Relaxed surfaces of Sr10V6O25 (P-6)

Miller indices refer to the conventional cell with roughly a = 10.1 Å, c = 7.4 Å. A slab's termination, or an adsorbate's site, needn't be the most stable one. Unless it was free, the lattice is the bulk crystal's, which may come from another functional.

A (12-31) slab (100 O, 40 Sr and 24 V atoms), relaxed in r2SCAN with the first 82 atoms held:
164
Lattice="12.5214 0 0 4.7106 17.3045 0 0 0 29.9271" pbc="T T F"
Sr 5.798 15.64 11.987
O 11.166 15.641 12.041
O 14.182 14.498 12.052
O 11.796 2.415 12.244
O 5.88 4.118 12.223
O 8.777 10.313 12.245
O 8.359 15.949 12.326
Sr 7.621 5.849 12.449
Sr 11.77 5.003 12.513
O 4.091 6.843 12.614
O 9.326 4.173 12.833
V 14.007 10.825 12.869
O 4.385 13.664 12.905
O 12.481 10.106 13.046
O 7.086 13.282 13.02
O 2.693 9.624 13.166
V 5.588 12.483 13.175
O 15.816 16.418 13.176
O 5.801 1.594 13.262
Sr 3.301 0.936 13.509
O 3.302 3.532 13.585
O 11.426 7.186 13.734
O 5.667 8.695 13.698
Sr 12.259 17.066 13.851
O 9.268 1.641 13.975
Sr 13.916 7.524 13.988
V 4.869 7.244 14.066
O 8.635 7.354 14.117
O 14.057 11.958 14.13
Sr 11.826 1.174 14.322
V 9.327 3.299 14.325
O 13.518 5.054 14.336
Sr 7.817 9.918 14.315
O 6.082 16.707 14.343
Sr 8.756 14.346 14.49
O 5.951 6.017 14.591
Sr 15.032 14.267 14.602
O 5.453 11.706 14.699
V 2.121 3.837 14.78
V 10.167 7.626 14.814
O 9.841 16.519 14.914
Sr 5.476 3.492 15.004
O 1.339 2.35 15.069
O 10.844 3.493 15.058
O 10.269 9.274 15.241
O 8.037 3.801 15.344
O 3.664 7.572 15.261
O 13.166 15.469 15.262
Sr 3.638 10.159 15.53
Sr 12.01 11.005 15.466
O 8.479 11.999 15.631
O 4.063 1.516 15.922
O 13.714 9.329 15.85
V 5.874 15.981 15.886
O 6.764 1.134 16.038
O 4.348 15.263 16.063
V 5.266 0.335 16.192
O 2.973 4.27 16.193
O 7.081 14.78 16.183
O 10.189 6.75 16.279
Sr 7.689 6.092 16.526
O 7.69 8.688 16.602
O 10.055 13.851 16.715
O 15.815 12.343 16.751
Sr 11.937 4.918 16.868
O 13.656 6.797 16.992
Sr 5.784 12.68 17.005
V 9.258 12.401 17.084
O 13.023 12.511 17.135
O 5.924 17.115 17.147
Sr 3.693 6.33 17.339
V 13.716 8.456 17.342
Sr 12.206 15.074 17.333
O 5.76 4.559 17.36
O 5.385 10.211 17.353
Sr 8.434 2.197 17.507
Sr 2.188 2.118 17.62
O 10.34 11.173 17.608
O 9.842 16.862 17.716
V 6.51 8.993 17.797
V 14.556 12.783 17.831
O 9.518 4.37 17.931
O 7.251 13.417 8.033
O 10.176 5.814 8.284
O 4.495 14.188 8.254
Sr 16.585 16.637 8.528
Sr 12.303 4.586 8.56
V 6.132 14.336 8.79
O 6.352 16.117 8.855
O 13.885 6.18 8.975
O 11.934 1.59 9.521
Sr 3.305 0.393 9.739
V 9.61 5.515 9.843
O 9.553 15.939 9.817
O 8.178 4.659 10.014
V 13.831 7.349 10.23
O 2.735 8.281 10.167
O 12.444 8.296 10.218
O 10.846 4.376 10.368
O 6.059 13.768 10.422
O 1.202 3.431 10.509
Sr 3.607 13.135 10.597
O 16.183 15.656 10.578
O 6.991 1.946 10.794
V 12.841 2.046 10.923
Sr 7.893 12.039 10.938
Sr 9.335 2.451 11.035
O 9.527 6.795 11.015
O 4.174 2.211 11.064
O 13.96 17.248 11.294
O 1.417 0.785 11.391
O 14.15 11.687 11.394
O 9.743 13.557 11.387
V 9.665 15.301 11.355
Sr 3.239 4.705 11.477
Sr 4.383 9.115 11.553
O 13.807 6.395 11.723
Sr 10.616 8.843 11.749
V 5.758 2.462 11.776
O 5.414 11.383 11.848
V 14.968 16.019 11.77
Sr 12.166 13.354 11.851
O 12.662 2.914 17.709
Sr 9.918 8.596 17.93
O 2.734 8.703 18.042
O 5.695 7.535 18.186
O 14.659 14.447 18.208
O 12.42 9.123 18.254
O 8.047 12.688 18.259
Sr 16.393 16.27 18.444
Sr 8.106 15.103 18.566
O 8.459 6.781 18.772
O 12.783 17.159 18.784
V 5.54 3.84 18.933
O 11.102 6.375 18.993
O 7.618 9.428 19.029
O 5.674 14.829 18.971
O 6.616 2.477 19.144
O 3.97 3.306 19.1
V 9.649 5.578 19.175
Sr 12.035 11.38 19.294
O 14.524 11.923 19.331
O 5.317 12.154 19.471
O 12.059 13.82 19.516
O 9.573 1.903 19.733
Sr 3.974 10.178 19.682
Sr 5.878 0.215 19.943
V 8.984 0.392 20.162
O 6.013 4.872 20.221
V 5.386 13.688 20.279
O 9.796 15.251 20.351
Sr 6.729 7.332 20.462
O 14.922 16.552 20.47
Sr 7.364 11.248 20.614
O 9.264 5.118 20.784
O 10.212 12.34 20.788
V 10.869 13.928 20.785
Sr 14.133 14.268 20.86
O 5.73 9.405 20.966
Sr 7.946 3.266 21.081
O 3.965 14.001 21.119
O 6.76 13.575 21.216
O 7.811 0.714 21.375
O 11.886 14.239 22.072

A (10-13) slab (125 O, 50 Sr and 30 V atoms), relaxed in r2SCAN with the first 119 atoms held:
205
Lattice="10.0913 0 0 5.0456 27.2458 0 0 0 30.644" pbc="T T F"
O 4.642 3.097 12.025
V 7.965 16.84 11.992
O 5.883 7.809 12.127
O 3.403 16.372 12.124
Sr 5.046 23.156 12.148
O 6.469 16.007 12.227
Sr 2.316 1.98 12.341
O 10.091 2.017 12.331
V 6.134 2.299 12.251
O 9.308 15.808 12.283
Sr 10.091 8.116 12.49
O 7.896 10.307 12.455
V 3.405 14.709 12.594
O 12.942 19.441 12.64
O 5.967 0.656 12.716
O 2.931 9.08 12.802
O 11.896 14.106 12.765
O 12.366 22.671 12.761
Sr 8.901 0.105 12.872
Sr 6.506 13.678 12.886
O 2.275 4.586 13.039
O 7.977 18.214 12.987
O 9.07 12.8 13.134
O 8.333 26.506 13.11
O 6.979 21.276 13.155
Sr 5.046 5.32 13.306
V 6.771 25.824 13.303
O 6.979 3.191 13.433
Sr 2.297 11.53 13.493
O 10.928 24.971 13.545
V 8.812 11.165 13.596
O 13.789 24.854 13.577
O 9.355 5.422 13.837
O 10.31 10.335 13.831
Sr 5.046 17.557 13.757
V 12.324 24.01 13.816
O 6.798 24.181 13.768
O 4.309 14.556 14.021
Sr 6.334 9.096 14.181
O 10.928 17.485 14.227
Sr 8.966 22.801 14.158
V 2.919 8.431 14.369
O 4.642 21.934 14.403
O 8.449 7.962 14.502
Sr 10.091 14.747 14.526
O 5.883 26.645 14.505
O 1.423 7.598 14.605
V 6.134 21.135 14.629
O 4.262 7.399 14.661
Sr 12.407 20.816 14.719
O 10.091 20.853 14.709
O 2.851 1.897 14.833
Sr 10.091 26.953 14.868
V 8.451 6.299 14.972
O 7.896 11.031 15.017
O 6.85 5.697 15.142
O 7.321 14.262 15.138
O 5.967 19.492 15.094
O 7.977 0.67 15.18
Sr 8.901 18.941 15.249
Sr 1.46 5.268 15.263
O 2.931 9.804 15.364
O 12.366 23.422 15.416
O 4.025 4.39 15.512
O 12.025 12.867 15.533
O 13.378 18.097 15.488
V 11.816 17.414 15.681
Sr 5.046 24.156 15.684
O 6.979 22.027 15.811
Sr 7.342 3.121 15.871
O 5.883 16.561 15.922
V 3.767 2.755 15.974
O 8.743 16.444 15.955
Sr 10.091 9.147 16.135
O 11.844 15.771 16.146
O 5.264 1.925 16.209
V 7.278 15.6 16.194
O 9.355 24.258 16.214
O 9.355 6.146 16.399
Sr 3.921 14.391 16.536
Sr 1.288 0.687 16.559
O 5.883 9.075 16.605
V 7.965 0.021 16.747
O 9.687 13.524 16.781
Sr 5.046 6.337 16.904
O 10.928 18.236 16.883
O 8.449 26.799 16.879
V 11.18 12.725 17.007
O 14.353 26.235 17.039
O 11.515 26.434 16.983
O 5.046 12.443 17.087
Sr 7.361 12.407 17.097
Sr 5.046 18.543 17.245
O 12.942 20.733 17.211
V 8.451 25.135 17.35
O 2.851 2.622 17.395
O 2.275 5.852 17.516
O 11.013 11.082 17.471
O 6.85 24.533 17.52
Sr 3.855 10.532 17.627
O 7.977 19.506 17.558
Sr 11.552 24.104 17.641
O 7.977 1.395 17.742
O 7.321 15.013 17.794
O 6.979 4.457 17.91
O 8.333 9.687 17.866
O 14.116 23.226 17.889
V 6.771 9.004 18.059
Sr 10.091 15.746 18.062
O 12.025 13.618 18.188
Sr 7.342 21.957 18.248
O 3.697 8.035 18.333
O 10.928 8.151 18.3
V 13.858 21.592 18.352
Sr 5.046 0.737 18.513
O 6.798 7.362 18.523
V 2.232 7.191 18.572
O 4.309 15.848 18.592
O 5.264 20.761 18.586
O 8.44 27.014 7.645
O 12.501 26.013 7.797
Sr 10.121 25.075 8.067
O 4.882 2.214 8.363
V 4.008 0.797 8.841
Sr 7.187 1.123 8.81
O 9.633 22.646 8.933
O 14.588 24.545 9.133
V 13.167 25.424 9.27
O 5.873 6.973 9.53
O 10.358 27.076 9.469
Sr 6.296 26.27 9.558
Sr 5.354 4.291 9.774
O 8.289 24.845 9.805
O 2.817 0.941 10.046
O 11.836 24.549 9.992
O 12.945 18.477 10.123
V 8.522 23.151 10.141
O 13.601 26.851 10.126
O 7.111 22.236 10.306
Sr 5.027 16.603 10.38
O 7.855 17.504 10.421
O 1.305 4.167 10.538
Sr 11.615 22.23 10.57
O 7.008 2.507 10.745
O 13.867 21.161 10.667
O 8.436 7.489 10.792
Sr 3.841 7.916 10.793
V 6.856 6.969 10.937
O 3.814 5.543 10.967
V 3.681 19.533 11.172
O 1.594 6.859 11.305
Sr 7.351 19.921 11.261
O 6.855 5.309 11.415
O 4.384 13.931 11.412
O 5.255 18.784 11.402
V 2.166 5.249 11.459
Sr 10.035 25.81 11.525
O 9.448 23.07 11.574
O 5.864 25.859 11.841
Sr 9.037 3.963 11.867
Sr 11.352 17.42 11.963
Sr 11.191 19.867 18.828
O 9.295 25.061 18.792
Sr 8.95 5.98 18.899
O 0.569 0.564 18.96
O 13.396 18.454 19.089
V 7.925 18.832 19.132
O 10.842 22.29 19.143
O 4.625 5.05 19.162
O 5.814 9.77 19.241
Sr 5.013 25.178 19.244
O 10.021 3.956 19.301
O 6.417 17.958 19.299
Sr 2.267 4.036 19.421
V 6.171 4.303 19.413
O 9.277 17.849 19.393
V 3.309 16.82 19.666
O 12.5 25.15 19.738
O 6.188 2.659 19.822
O 11.839 16.267 19.804
Sr 6.164 15.727 19.919
O 13.27 21.181 19.91
O 2.982 1.555 19.997
Sr 8.771 2.135 20.034
O 2.359 6.56 20.147
Sr 5.036 7.251 20.243
O 7.802 20.152 20.159
V 1.584 0.69 20.348
O 6.766 23.324 20.258
O 6.969 5.315 20.52
O 10.519 26.926 20.618
Sr 5.058 19.602 20.736
O 6.831 26.281 20.853
Sr 12.185 22.956 20.991
O 4.307 16.866 21.073
V 11.869 26.052 21.087
Sr 8.738 24.84 21.174
O 14.536 24.145 21.503
O 0.625 1.341 21.584
V 5.89 23.188 21.747
O 13.167 27.003 21.705
O 5.484 21.605 22.147
O 11.181 24.841 22.11
Sr 5.158 26.232 22.65
O 6.79 24.131 22.857

A (11-22) slab (100 O, 40 Sr and 24 V atoms), relaxed in r2SCAN with the first 84 atoms held:
164
Lattice="12.5214 0 0 0 17.4786 0 0 0 29.9217" pbc="T T F"
Sr 7.689 5.826 11.959
Sr 7.704 11.652 11.979
O 0.464 11.85 12.06
V 4.23 11.861 12.181
O 10.194 11.604 12.398
O 3.84 3.609 12.467
V 3.839 5.337 12.468
O 9.864 4.581 12.641
V 3.547 0.28 12.682
Sr 9.737 1.987 12.735
O 12.102 16.648 12.709
O 7.286 3.11 12.823
Sr 9.684 15.454 12.773
O 3.339 16.06 12.835
O 11.827 6.459 12.911
O 3.148 12.934 12.976
O 5.073 0.796 13.213
O 9.103 7.616 13.2
O 5.009 10.81 13.26
O 8.777 0 13.439
O 6.402 7.909 13.472
O 2.34 1.143 13.569
O 6.127 15.199 13.674
O 8.102 13.2 13.935
O 8.035 10.154 13.985
O 11.887 2.071 14.102
O 3.898 5.873 14.076
V 7.9 8.446 14.084
O 11.952 9.535 14.054
Sr 1.478 11.17 14.202
O 1.369 3.988 14.282
Sr 1.339 6.408 14.304
V 7.387 3.574 14.461
O 7.365 5.281 14.477
O 1.062 14.703 14.508
Sr 6.911 0.038 14.81
V 6.978 14.198 14.761
Sr 0.665 17.379 14.799
Sr 9.865 5.826 14.92
Sr 9.85 11.652 14.9
Sr 3.623 14.566 14.946
O 10.777 14.612 14.918
Sr 3.638 2.913 14.966
O 8.919 3.11 15.047
V 0.164 3.122 15.168
O 6.128 2.864 15.386
O 12.295 12.348 15.454
V 12.293 14.076 15.455
O 5.797 13.321 15.628
O 8.036 7.909 15.696
V 12.002 9.02 15.669
Sr 5.67 10.726 15.722
Sr 5.617 6.715 15.761
O 11.794 7.321 15.822
O 3.219 11.85 15.81
O 7.761 15.199 15.898
O 11.603 4.195 15.963
O 0.942 2.071 16.248
O 1.007 9.535 16.2
O 5.036 16.356 16.187
O 4.711 8.739 16.427
O 2.335 16.648 16.459
O 10.795 9.883 16.556
O 2.06 6.459 16.661
O 4.036 4.46 16.922
O 7.886 0.796 17.042
O 3.968 1.415 16.972
O 7.821 10.81 17.089
O 12.353 14.612 17.064
V 3.834 17.186 17.071
Sr 9.933 2.43 17.189
O 9.824 12.727 17.269
Sr 9.794 15.148 17.291
V 3.32 12.313 17.448
O 9.517 5.963 17.495
O 3.298 14.02 17.464
V 2.912 5.459 17.748
Sr 9.12 8.64 17.786
Sr 2.844 8.777 17.798
Sr 5.784 2.913 17.887
Sr 12.078 5.826 17.933
O 6.71 5.873 17.905
Sr 5.798 14.566 17.907
Sr 12.093 11.652 17.953
O 2.221 15.151 7.637
O 7.835 9.312 8.231
O 3.407 12.576 8.305
O 9.28 14.586 8.429
Sr 10.051 10.465 8.813
V 2.63 14 8.808
Sr 5.681 11.929 8.878
O 6.463 14.324 8.934
Sr 2.609 17.032 9.077
Sr 11.489 14.73 9.262
O 8.112 12.216 9.393
V 8.069 13.943 9.404
O 1.199 13.518 9.614
V 7.471 9.039 9.843
Sr 1.232 10.995 9.829
O 11.268 12.311 9.825
O 11.952 9.601 9.851
O 3.463 14.987 10
O 0.669 16.469 10.171
O 6.934 7.501 10.308
O 6.168 10.084 10.37
O 10.489 16.749 10.563
O 10.13 6.469 10.724
O 8.836 9.58 10.735
O 12.106 4.44 10.925
O 3.588 0.794 11.007
O 8.116 14.42 11.067
V 11.968 17.289 11.142
O 12.072 1.495 11.181
O 3.341 10.762 11.202
O 5.432 12.705 11.272
Sr 5.649 15.05 11.254
Sr 5.5 2.415 11.455
O 5.168 5.847 11.549
V 11.432 12.382 11.528
V 11.037 5.471 11.723
Sr 4.939 8.534 11.7
O 11.479 14.075 11.744
Sr 10.927 8.68 11.791
Sr 1.212 3.138 11.942
O 2.354 5.888 11.919
Sr 1.426 14.549 11.951
O 4.788 11.776 18.03
V 8.573 11.872 18.194
O 1.989 11.679 18.313
O 8.291 3.675 18.502
V 8.24 5.395 18.469
O 1.712 4.601 18.607
Sr 1.727 15.483 18.611
O 4.15 16.485 18.611
V 7.84 0.247 18.662
O 7.859 16.043 18.702
Sr 1.47 2.111 18.832
O 7.561 13.059 18.838
O 11.544 2.978 18.948
O 3.701 6.503 18.876
O 1.075 7.561 19.244
O 9.386 10.827 19.244
O 9.264 0.918 19.325
O 10.843 7.803 19.395
O 6.526 1.017 19.519
O 1.886 0.016 19.751
O 3.781 2.728 19.791
O 12.495 10.065 19.841
O 8.261 6.12 20.043
Sr 5.699 6.329 20.137
V 12.334 8.43 20.059
O 6.146 3.989 20.313
O 11.902 5.315 20.29
V 11.648 3.627 20.538
Sr 4.04 0.407 20.57
Sr 8.136 2.595 20.765
Sr 1.71 5.753 20.849
V 4.651 3.496 21.057
O 0.589 3.153 21.19
Sr 10.266 6.512 21.391
O 10.209 3.637 21.501
O 3.985 5.018 21.553
O 12.331 7.81 21.667
O 4.957 2.296 22.172
